Relaxed structures from a DFT study of Ar on Mo's site at the 1/2⟨111⟩ screw dislocation in Mo (Im-3m)

They can include metastable forms and reference structures, such as a clean host or a free molecule. Learned potentials proposed many of the starting structures, and made any amorphous part.

The defect in the dipole's cell (ArMo692), relaxed in PBEsol with the first 510 atoms held:
693
Lattice="26.8772 -24.396 1.3538 26.8772 24.396 -1.3538 0 0 8.1315" pbc="T T T"
Mo 27.551 21.079 -1.038
Mo 37.763 12.198 -0.619
Mo 18.612 9.994 -0.378
Mo 33.944 9.976 -0.445
Mo 33.944 14.419 -0.445
Mo 18.619 5.584 -0.28
Mo 22.465 7.778 -0.258
Mo 30.125 7.75 -0.296
Mo 26.304 9.98 -0.275
Mo 22.466 12.197 -0.3
Mo 30.128 12.197 -0.337
Mo 26.304 14.414 -0.275
Mo 22.464 16.616 -0.258
Mo 30.125 16.645 -0.294
Mo 30.104 3.303 -0.164
Mo 26.291 5.543 -0.197
Mo 26.291 18.851 -0.195
Mo 30.104 21.093 -0.162
Mo 18.591 1.157 -0.052
Mo 9.552 3.385 -0.087
Mo 22.445 3.35 -0.132
Mo 26.25 1.105 -0.048
Mo 26.25 23.29 -0.046
Mo 9.573 7.785 0.066
Mo 18.54 -3.298 0.217
Mo 14.756 -1.093 0.219
Mo 40.31 7.77 0.152
Mo 13.46 5.582 0.335
Mo 13.452 9.99 0.295
Mo 36.489 9.981 0.348
Mo 36.489 14.414 0.348
Mo 4.481 -1.073 0.375
Mo 50.574 -1.123 0.409
Mo 14.707 -5.544 0.492
Mo 8.275 1.167 0.533
Mo 17.328 7.789 0.514
Mo 32.672 7.75 0.537
Mo 32.672 12.197 0.495
Mo 32.671 16.646 0.538
Mo 4.43 3.369 0.609
Mo 21.183 9.991 0.593
Mo 28.854 9.975 0.601
Mo 25.027 12.197 0.622
Mo 21.183 14.403 0.593
Mo 28.854 14.42 0.602
Mo 10.887 -7.77 0.749
Mo 13.476 1.164 0.683
Mo 17.332 3.379 0.684
Mo 28.844 5.531 0.683
Mo 46.68 5.524 0.719
Mo 21.181 5.573 0.682
Mo 25.023 7.767 0.661
Mo 25.022 16.627 0.661
Mo 28.843 18.864 0.685
Mo 10.882 -3.336 0.824
Mo 28.804 1.088 0.845
Mo 24.998 3.333 0.777
Mo 8.274 5.585 0.841
Mo 24.997 21.062 0.779
Mo 24.946 -1.106 0.948
Mo 21.143 1.14 0.86
Mo 42.856 7.758 0.922
Mo 7.066 -5.528 0.996
Mo 17.288 -1.068 1.019
Mo 24.905 -18.852 1.096
Mo 24.905 -5.544 1.097
Mo 21.092 -3.304 1.065
Mo 12.16 3.405 1.129
Mo 12.16 7.783 1.13
Mo 39.037 9.986 1.128
Mo 32.578 -18.811 1.182
Mo 21.071 -16.646 1.194
Mo 28.732 -16.617 1.158
Mo 24.893 -14.415 1.175
Mo 21.069 -12.198 1.237
Mo 28.731 -12.198 1.2
Mo 24.893 -9.98 1.175
Mo 21.071 -7.75 1.196
Mo 28.732 -7.779 1.159
Mo 7.031 -1.067 1.238
Mo 17.253 -14.42 1.345
Mo 32.585 -14.402 1.279
Mo 17.252 -9.977 1.346
Mo 17.254 -5.528 1.26
Mo 35.217 7.758 1.334
Mo 16.033 9.992 1.327
Mo 35.216 12.198 1.302
Mo 35.217 16.638 1.335
Mo 13.438 -3.337 1.432
Mo 3.176 1.141 1.397
Mo 49.269 1.088 1.41
Mo 16.046 5.584 1.418
Mo 31.4 9.973 1.448
Mo 31.4 14.422 1.449
Mo 13.434 -12.198 1.52
Mo 13.433 -7.771 1.506
Mo 31.394 5.524 1.536
Mo 19.9 7.787 1.502
Mo 23.747 9.985 1.53
Mo 19.897 12.197 1.456
Mo 27.58 12.197 1.513
Mo 23.747 14.409 1.53
Mo 31.394 18.871 1.538
Mo 10.846 1.166 1.581
Mo 6.988 3.379 1.576
Mo 19.891 3.368 1.649
Mo 23.737 5.558 1.61
Mo 27.576 7.757 1.552
Mo 27.576 16.637 1.553
Mo 23.736 18.836 1.611
Mo 16.045 1.166 1.726
Mo 27.551 3.316 1.671
Mo 27.551 21.079 1.672
Mo 27.5 -23.273 1.845
Mo 9.613 -5.544 1.763
Mo 27.5 -1.123 1.845
Mo 23.697 1.122 1.766
Mo 23.645 -21.079 1.938
Mo 23.645 -3.317 1.94
Mo 19.838 -1.074 1.882
Mo 10.861 5.582 1.923
Mo 41.585 9.981 1.909
Mo 27.46 -18.837 2
Mo 27.46 -5.559 2.001
Mo 5.78 -3.297 2.04
Mo 9.564 -1.092 2.039
Mo 23.621 -16.638 2.058
Mo 31.297 -16.608 2.109
Mo 27.449 -14.409 2.081
Mo 23.616 -12.198 2.098
Mo 27.449 -9.986 2.081
Mo 23.62 -7.758 2.059
Mo 19.802 -5.525 2.075
Mo 15.989 -3.308 2.129
Mo 37.763 7.77 2.105
Mo 37.763 12.198 2.091
Mo 19.796 -14.423 2.162
Mo 31.3 -12.198 2.155
Mo 19.796 -9.974 2.163
Mo 1.927 -1.089 2.201
Mo 14.747 7.785 2.193
Mo 35.164 -14.403 2.285
Mo 15.981 -12.198 2.309
Mo 15.98 -7.759 2.277
Mo 51.823 1.105 2.303
Mo 5.729 1.157 2.31
Mo 14.768 3.384 2.347
Mo 18.612 9.994 2.332
Mo 33.944 9.976 2.265
Mo 33.944 14.419 2.266
Mo 47.969 3.303 2.419
Mo 18.619 5.584 2.431
Mo 30.125 7.75 2.415
Mo 26.304 9.98 2.436
Mo 22.466 12.197 2.411
Mo 30.128 12.197 2.373
Mo 26.304 14.414 2.436
Mo 30.125 16.645 2.417
Mo 12.16 -9.986 2.483
Mo 12.16 -5.555 2.483
Mo 12.159 -1.109 2.486
Mo 30.104 3.303 2.546
Mo 26.291 5.543 2.514
Mo 22.465 7.778 2.452
Mo 22.464 16.616 2.452
Mo 26.291 18.851 2.515
Mo 30.104 21.093 2.549
Mo 9.552 3.385 2.624
Mo 22.445 3.35 2.579
Mo 26.25 1.105 2.663
Mo 18.591 1.157 2.659
Mo 26.25 23.29 2.665
Mo 26.199 -21.062 2.832
Mo 8.331 -3.307 2.838
Mo 26.198 -3.333 2.834
Mo 22.392 -1.089 2.766
Mo 9.573 7.785 2.777
Mo 22.353 -18.865 2.926
Mo 30.016 -18.822 2.929
Mo 26.174 -16.628 2.949
Mo 26.174 -7.768 2.95
Mo 22.352 -5.531 2.928
Mo 18.54 -3.298 2.928
Mo 14.756 -1.093 2.93
Mo 40.31 7.77 2.862
Mo 22.342 -14.42 3.009
Mo 30.013 -14.404 3.018
Mo 26.17 -12.198 2.989
Mo 22.342 -9.975 3.01
Mo 30.013 -9.992 3.018
Mo 13.46 5.582 3.046
Mo 13.452 9.99 3.005
Mo 18.525 -16.647 3.072
Mo 33.869 -16.606 3.099
Mo 18.525 -12.198 3.116
Mo 18.525 -7.75 3.074
Mo 4.481 -1.073 3.086
Mo 50.574 -1.123 3.12
Mo 36.489 9.981 3.058
Mo 36.489 14.414 3.059
Mo 14.707 -5.544 3.203
Mo 8.275 1.167 3.243
Mo 17.328 7.789 3.224
Mo 32.672 7.75 3.247
Mo 32.672 12.197 3.205
Mo 32.671 16.646 3.249
Mo 37.745 -14.406 3.317
Mo 14.708 -9.982 3.263
Mo 4.43 3.369 3.32
Mo 21.183 9.991 3.303
Mo 28.854 9.975 3.312
Mo 25.027 12.197 3.332
Mo 21.183 14.403 3.303
Mo 28.854 14.42 3.313
Mo 13.476 1.164 3.394
Mo 17.332 3.379 3.394
Mo 28.844 5.531 3.393
Mo 46.68 5.524 3.429
Mo 21.181 5.573 3.393
Mo 25.023 7.767 3.371
Mo 25.022 16.627 3.372
Mo 28.844 18.864 3.396
Mo 10.887 -7.77 3.459
Mo 10.882 -3.336 3.535
Mo 24.998 3.333 3.488
Mo 24.997 21.062 3.489
Mo 21.143 1.14 3.571
Mo 28.804 1.088 3.556
Mo 8.274 5.585 3.552
Mo 42.856 7.758 3.633
Mo 28.753 -21.045 3.743
Mo 7.066 -5.528 3.707
Mo 17.288 -1.068 3.73
Mo 24.946 -1.106 3.658
Mo 24.905 -18.852 3.806
Mo 24.905 -5.544 3.808
Mo 21.092 -3.304 3.775
Mo 12.16 3.405 3.839
Mo 12.16 7.783 3.84
Mo 39.037 9.986 3.839
Mo 32.578 -18.811 3.893
Mo 21.071 -16.646 3.905
Mo 28.732 -16.617 3.869
Mo 24.893 -14.415 3.885
Mo 21.069 -12.198 3.948
Mo 28.731 -12.198 3.911
Mo 24.893 -9.98 3.886
Mo 21.071 -7.75 3.906
Mo 28.732 -7.779 3.869
Mo 7.031 -1.067 3.949
Mo 32.585 -14.402 3.989
Mo 17.254 -5.528 3.97
Mo 35.217 7.758 4.045
Mo 16.033 9.992 4.037
Mo 35.216 12.198 4.013
Mo 35.217 16.638 4.045
Mo 17.253 -14.42 4.055
Mo 17.253 -9.977 4.056
Mo 13.438 -3.337 4.143
Mo 3.176 1.141 4.108
Mo 49.269 1.088 4.12
Mo 16.046 5.584 4.129
Mo 13.434 -12.198 4.23
Mo 13.433 -7.771 4.217
Mo 31.394 5.524 4.246
Mo 19.9 7.787 4.213
Mo 23.747 9.985 4.24
Mo 31.4 9.973 4.158
Mo 19.897 12.197 4.166
Mo 27.58 12.197 4.223
Mo 23.747 14.409 4.24
Mo 31.4 14.422 4.159
Mo 31.394 18.871 4.248
Mo 10.846 1.166 4.292
Mo 6.988 3.379 4.286
Mo 23.737 5.558 4.321
Mo 27.576 7.757 4.262
Mo 27.576 16.637 4.264
Mo 23.736 18.836 4.321
Mo 16.045 1.166 4.437
Mo 27.551 3.316 4.381
Mo 19.891 3.368 4.359
Mo 27.551 21.079 4.383
Mo 9.613 -5.544 4.473
Mo 23.697 1.122 4.476
Mo 27.5 -23.273 4.556
Mo 23.645 -21.079 4.649
Mo 19.838 -1.074 4.593
Mo 27.5 -1.123 4.556
Mo 10.861 5.582 4.634
Mo 41.585 9.981 4.619
Mo 27.46 -18.837 4.71
Mo 27.46 -5.559 4.711
Mo 23.645 -3.317 4.651
Mo 9.564 -1.092 4.749
Mo 23.621 -16.638 4.768
Mo 31.297 -16.608 4.82
Mo 27.449 -14.409 4.792
Mo 23.616 -12.198 4.809
Mo 27.449 -9.986 4.792
Mo 23.62 -7.758 4.77
Mo 19.802 -5.525 4.785
Mo 5.78 -3.298 4.751
Mo 15.989 -3.308 4.839
Mo 37.763 7.77 4.815
Mo 37.763 12.198 4.802
Mo 19.796 -14.423 4.873
Mo 31.3 -12.198 4.865
Mo 19.796 -9.974 4.874
Mo 1.927 -1.089 4.911
Mo 14.747 7.785 4.903
Mo 35.164 -14.403 4.996
Mo 15.981 -12.198 5.019
Mo 15.98 -7.759 4.987
Mo 51.823 1.105 5.013
Mo 5.729 1.157 5.021
Mo 18.612 9.994 5.043
Mo 33.944 9.976 4.976
Mo 33.944 14.419 4.976
Mo 47.969 3.303 5.129
Mo 14.768 3.384 5.058
Mo 18.619 5.584 5.141
Mo 30.125 7.75 5.125
Mo 26.304 9.98 5.146
Mo 22.466 12.197 5.121
Mo 30.128 12.197 5.084
Mo 26.304 14.414 5.146
Mo 30.125 16.645 5.127
Mo 12.16 -9.986 5.193
Mo 12.16 -5.555 5.193
Mo 12.159 -1.109 5.196
Mo 26.291 5.543 5.224
Mo 22.465 7.778 5.163
Mo 22.464 16.616 5.163
Mo 26.291 18.851 5.226
Mo 30.104 3.303 5.257
Mo 9.552 3.385 5.334
Mo 22.445 3.35 5.289
Mo 30.104 21.093 5.259
Mo 26.25 1.105 5.373
Mo 18.591 1.157 5.369
Mo 26.25 23.29 5.375
Mo 26.199 -21.062 5.543
Mo 8.331 -3.307 5.549
Mo 26.198 -3.333 5.544
Mo 22.392 -1.089 5.476
Mo 9.573 7.785 5.487
Mo 22.353 -18.865 5.636
Mo 30.016 -18.822 5.64
Mo 22.352 -5.531 5.639
Mo 18.54 -3.298 5.638
Mo 14.756 -1.093 5.64
Mo 40.31 7.77 5.573
Mo 26.174 -16.628 5.66
Mo 22.342 -14.42 5.719
Mo 30.013 -14.404 5.729
Mo 26.17 -12.198 5.7
Mo 22.342 -9.975 5.72
Mo 30.013 -9.992 5.729
Mo 26.174 -7.768 5.661
Mo 13.452 9.99 5.716
Mo 18.525 -16.647 5.783
Mo 33.869 -16.606 5.809
Mo 18.525 -12.198 5.827
Mo 18.525 -7.75 5.785
Mo 4.481 -1.073 5.796
Mo 50.574 -1.123 5.83
Mo 13.46 5.582 5.756
Mo 36.489 9.981 5.769
Mo 36.489 14.414 5.769
Mo 14.707 -5.544 5.913
Mo 17.328 7.789 5.935
Mo 32.672 12.197 5.916
Mo 37.745 -14.406 6.027
Mo 14.708 -9.982 5.973
Mo 8.275 1.167 5.954
Mo 4.43 3.369 6.03
Mo 32.672 7.75 5.958
Mo 21.183 9.991 6.014
Mo 28.854 9.975 6.022
Mo 25.027 12.197 6.043
Mo 21.183 14.403 6.014
Mo 28.854 14.42 6.024
Mo 32.671 16.646 5.96
Mo 13.476 1.164 6.105
Mo 17.332 3.379 6.105
Mo 28.844 5.531 6.104
Mo 46.68 5.524 6.14
Mo 21.181 5.573 6.103
Mo 25.023 7.767 6.082
Mo 25.022 16.627 6.083
Mo 28.844 18.864 6.107
Mo 10.887 -7.77 6.17
Mo 10.882 -3.336 6.245
Mo 24.998 3.333 6.198
Mo 24.997 21.062 6.2
Mo 21.143 1.14 6.281
Mo 28.804 1.088 6.266
Mo 8.274 5.585 6.262
Mo 42.856 7.758 6.343
Mo 7.066 -5.528 6.417
Mo 17.288 -1.068 6.44
Mo 24.946 -1.106 6.369
Mo 28.753 -21.045 6.454
Mo 24.905 -18.852 6.517
Mo 24.905 -5.544 6.518
Mo 21.092 -3.304 6.486
Mo 39.037 9.986 6.549
Mo 32.578 -18.811 6.603
Mo 21.071 -16.646 6.615
Mo 28.732 -16.617 6.579
Mo 24.893 -14.415 6.596
Mo 28.731 -12.198 6.621
Mo 24.893 -9.98 6.596
Mo 21.071 -7.75 6.617
Mo 28.732 -7.779 6.58
Mo 12.16 3.405 6.55
Mo 12.16 7.783 6.551
Mo 32.585 -14.402 6.7
Mo 21.069 -12.198 6.658
Mo 17.254 -5.528 6.681
Mo 7.031 -1.067 6.659
Mo 16.033 9.992 6.748
Mo 35.216 12.198 6.724
Mo 17.253 -14.42 6.766
Mo 17.253 -9.977 6.767
Mo 3.176 1.141 6.819
Mo 49.269 1.088 6.83
Mo 16.046 5.584 6.839
Mo 35.217 7.758 6.756
Mo 35.217 16.638 6.756
Mo 13.434 -12.198 6.941
Mo 13.433 -7.771 6.927
Mo 13.438 -3.337 6.854
Mo 19.9 7.787 6.924
Mo 31.4 9.973 6.869
Mo 19.897 12.197 6.877
Mo 27.58 12.197 6.934
Mo 31.4 14.422 6.87
Mo 10.846 1.166 7.003
Mo 6.988 3.379 6.997
Mo 31.394 5.524 6.957
Mo 23.737 5.558 7.032
Mo 27.576 7.757 6.973
Mo 23.747 9.985 6.951
Mo 23.747 14.409 6.951
Mo 27.576 16.637 6.974
Mo 23.736 18.836 7.032
Mo 31.394 18.871 6.959
Mo 16.045 1.166 7.148
Mo 27.551 3.316 7.092
Mo 19.891 3.368 7.07
Mo 9.613 -5.544 7.184
Mo 23.697 1.122 7.187
Mo 27.5 -23.273 7.266
Mo 19.838 -1.074 7.304
Mo 27.5 -1.123 7.266
Mo 10.861 5.582 7.345
Mo 41.585 9.981 7.329
Mo 23.645 -21.079 7.359
Mo 27.46 -18.837 7.421
Mo 27.46 -5.559 7.421
Mo 23.645 -3.317 7.361
Mo 23.621 -16.638 7.479
Mo 31.297 -16.608 7.53
Mo 27.449 -14.409 7.502
Mo 23.616 -12.198 7.519
Mo 27.449 -9.986 7.502
Mo 23.62 -7.758 7.48
Mo 19.802 -5.525 7.496
Mo 5.78 -3.297 7.462
Mo 15.989 -3.308 7.55
Mo 9.564 -1.092 7.46
Mo 37.763 7.77 7.526
Mo 19.796 -14.423 7.583
Mo 31.3 -12.198 7.575
Mo 19.796 -9.974 7.584
Mo 1.927 -1.089 7.622
Mo 14.747 7.785 7.614
Mo 35.164 -14.403 7.705
Mo 15.981 -12.198 7.729
Mo 15.98 -7.759 7.698
Mo 51.823 1.105 7.724
Mo 5.729 1.157 7.732
Mo 47.969 3.303 7.84
Mo 14.768 3.384 7.769
Mo 12.16 -9.986 7.904
Mo 12.16 -5.555 7.904
Mo 12.159 -1.109 7.907
Mo 22.392 -1.089 8.187
Mo 26.199 -21.062 8.253
Mo 22.353 -18.865 8.346
Mo 22.352 -5.531 8.349
Mo 8.33 -3.307 8.26
Mo 26.198 -3.333 8.254
Mo 30.016 -18.822 8.35
Mo 26.174 -16.628 8.37
Mo 22.342 -14.42 8.429
Mo 30.013 -14.404 8.439
Mo 26.17 -12.198 8.41
Mo 22.342 -9.975 8.43
Mo 30.013 -9.992 8.439
Mo 26.174 -7.768 8.371
Mo 18.525 -16.647 8.493
Mo 33.869 -16.606 8.519
Mo 18.525 -12.198 8.537
Mo 18.525 -7.75 8.495
Mo 37.745 -14.406 8.737
Mo 14.708 -9.982 8.684
Mo 28.753 -21.045 9.164
Mo 14.742 12.196 -0.55
Mo 18.616 14.399 -0.367
Mo 44.133 5.534 -0.068
Mo 40.311 3.339 0.144
Mo 37.713 -5.618 0.434
Mo 46.765 -3.367 0.353
Mo 36.489 5.545 0.395
Mo 36.48 1.08 0.542
Mo 17.323 12.195 0.471
Mo 37.738 -9.994 0.572
Mo 42.92 -1.122 0.601
Mo 46.713 1.08 0.575
Mo 32.655 3.304 0.652
Mo 21.181 18.82 0.707
Mo 41.644 -7.812 0.856
Mo 32.614 -1.149 0.863
Mo 42.862 3.321 0.853
Mo 36.402 -3.4 1.019
Mo 28.756 -3.348 1.011
Mo 32.571 -5.588 1.111
Mo 45.499 -5.585 1.123
Mo 39.036 5.556 1.139
Mo 41.739 -3.371 1.238
Mo 49.319 -3.35 1.241
Mo 39.042 1.111 1.179
Mo 32.578 -10 1.254
Mo 36.437 -7.783 1.334
Mo 16.04 14.396 1.339
Mo 36.453 -12.201 1.435
Mo 45.462 -1.15 1.398
Mo 35.205 3.317 1.434
Mo 19.904 16.606 1.521
Mo 40.329 -9.998 1.642
Mo 45.417 3.306 1.615
Mo 40.37 -5.65 1.698
Mo 35.157 -1.151 1.704
Mo 31.364 1.078 1.689
Mo 41.599 1.115 1.785
Mo 44.216 -7.801 1.897
Mo 31.312 -3.364 1.902
Mo 41.584 5.55 1.878
Mo 31.292 -7.789 2.081
Mo 35.126 -5.6 2.075
Mo 44.207 -3.38 2.148
Mo 35.152 -10.004 2.249
Mo 39.017 -3.48 2.185
Mo 37.755 3.332 2.155
Mo 14.741 12.195 2.16
Mo 48.017 -1.138 2.252
Mo 33.943 5.529 2.334
Mo 18.618 14.398 2.343
Mo 39.035 -7.802 2.448
Mo 37.719 -1.146 2.446
Mo 39.035 -12.2 2.474
Mo 33.923 1.08 2.498
Mo 44.156 1.089 2.493
Mo 44.132 5.533 2.641
Mo 30.058 -1.136 2.714
Mo 40.36 -1.12 2.688
Mo 33.868 -3.378 2.8
Mo 30.015 -5.573 2.899
Mo 42.95 -5.612 2.854
Mo 40.31 3.335 2.853
Mo 33.858 -7.801 3.034
Mo 33.873 -12.201 3.129
Mo 37.703 -5.616 3.126
Mo 46.765 -3.365 3.062
Mo 36.489 5.547 3.106
Mo 36.474 1.1 3.249
Mo 17.322 12.198 3.183
Mo 37.733 -9.994 3.282
Mo 42.927 -1.127 3.306
Mo 46.711 1.079 3.285
Mo 32.655 3.302 3.363
Mo 21.181 18.821 3.417
Mo 41.632 -7.792 3.569
Mo 32.612 -1.153 3.575
Mo 42.866 3.324 3.564
Mo 36.391 -3.381 3.729
Mo 28.756 -3.348 3.723
Mo 32.574 -5.583 3.826
Mo 45.495 -5.586 3.835
Mo 39.036 5.554 3.849
Mo 41.653 -3.362 3.917
Mo 39.029 1.145 3.878
Mo 32.577 -9.999 3.966
Mo 49.316 -3.35 3.951
Mo 16.039 14.395 4.044
Mo 36.453 -12.202 4.146
Mo 36.433 -7.795 4.056
Mo 45.462 -1.149 4.11
Mo 35.208 3.317 4.139
Mo 19.905 16.605 4.23
Mo 45.419 3.306 4.326
Mo 40.332 -9.988 4.355
Mo 40.316 -5.58 4.402
Mo 35.16 -1.138 4.402
Mo 31.361 1.078 4.398
Mo 41.601 1.114 4.489
Mo 44.21 -7.8 4.613
Mo 31.308 -3.365 4.61
Mo 41.582 5.55 4.588
Mo 38.929 -3.297 4.659
Mo 31.291 -7.789 4.789
Mo 35.128 -5.602 4.779
Mo 44.21 -3.379 4.862
Mo 37.757 3.338 4.87
Mo 14.742 12.195 4.871
Mo 35.154 -10 4.956
Mo 48.016 -1.138 4.962
Mo 33.94 5.53 5.047
Mo 39.021 -7.796 5.148
Mo 37.681 -1.061 5.142
Mo 18.617 14.398 5.055
Mo 39.036 -12.197 5.184
Mo 33.913 1.082 5.21
Mo 44.154 1.089 5.205
Mo 30.059 -1.138 5.426
Mo 40.4 -1.033 5.374
Mo 44.133 5.535 5.352
Mo 33.88 -3.381 5.521
Mo 30.015 -5.572 5.611
Mo 42.928 -5.583 5.551
Mo 40.315 3.338 5.565
Mo 33.853 -7.801 5.748
Mo 33.873 -12.202 5.841
Mo 37.691 -5.6 5.837
Mo 46.762 -3.367 5.772
Mo 36.488 5.545 5.816
Mo 17.324 12.194 5.893
Mo 37.738 -9.996 5.995
Mo 42.929 -1.137 6.012
Mo 36.461 1.121 5.962
Mo 46.713 1.079 5.995
Mo 32.656 3.302 6.073
Mo 21.181 18.821 6.127
Mo 41.618 -7.775 6.277
Mo 32.615 -1.149 6.285
Mo 42.866 3.324 6.272
Mo 36.406 -3.369 6.42
Mo 28.755 -3.348 6.433
Mo 32.575 -5.588 6.534
Mo 45.5 -5.589 6.545
Mo 41.673 -3.374 6.594
Mo 39.031 1.131 6.598
Mo 39.036 5.556 6.56
Mo 32.579 -9.999 6.675
Mo 49.318 -3.35 6.661
Mo 36.429 -7.8 6.759
Mo 45.461 -1.149 6.824
Mo 16.036 14.402 6.752
Mo 36.452 -12.201 6.856
Mo 35.211 3.312 6.857
Mo 19.906 16.605 6.941
Mo 45.417 3.305 7.037
Mo 40.328 -9.994 7.062
Mo 40.345 -5.674 7.123
Mo 35.154 -1.145 7.114
Mo 31.36 1.079 7.109
Mo 41.592 1.112 7.21
Mo 44.213 -7.793 7.316
Mo 31.316 -3.365 7.319
Mo 41.584 5.55 7.299
Mo 31.289 -7.79 7.501
Mo 35.131 -5.598 7.492
Ar 39.212 -3.217 7.482
Mo 44.208 -3.384 7.562
Mo 37.763 3.331 7.583
Mo 35.156 -9.996 7.671
Mo 48.016 -1.138 7.672
Mo 33.939 5.532 7.756
Mo 39.035 -12.201 7.894
Mo 39.027 -7.801 7.868
Mo 37.639 -1.07 7.856
Mo 33.916 1.08 7.922
Mo 44.155 1.088 7.911
Mo 30.058 -1.137 8.136
Mo 40.383 -1.072 8.148
Mo 33.862 -3.379 8.227
Mo 30.016 -5.571 8.321
Mo 42.942 -5.601 8.264
Mo 33.856 -7.798 8.458
Mo 33.872 -12.203 8.55
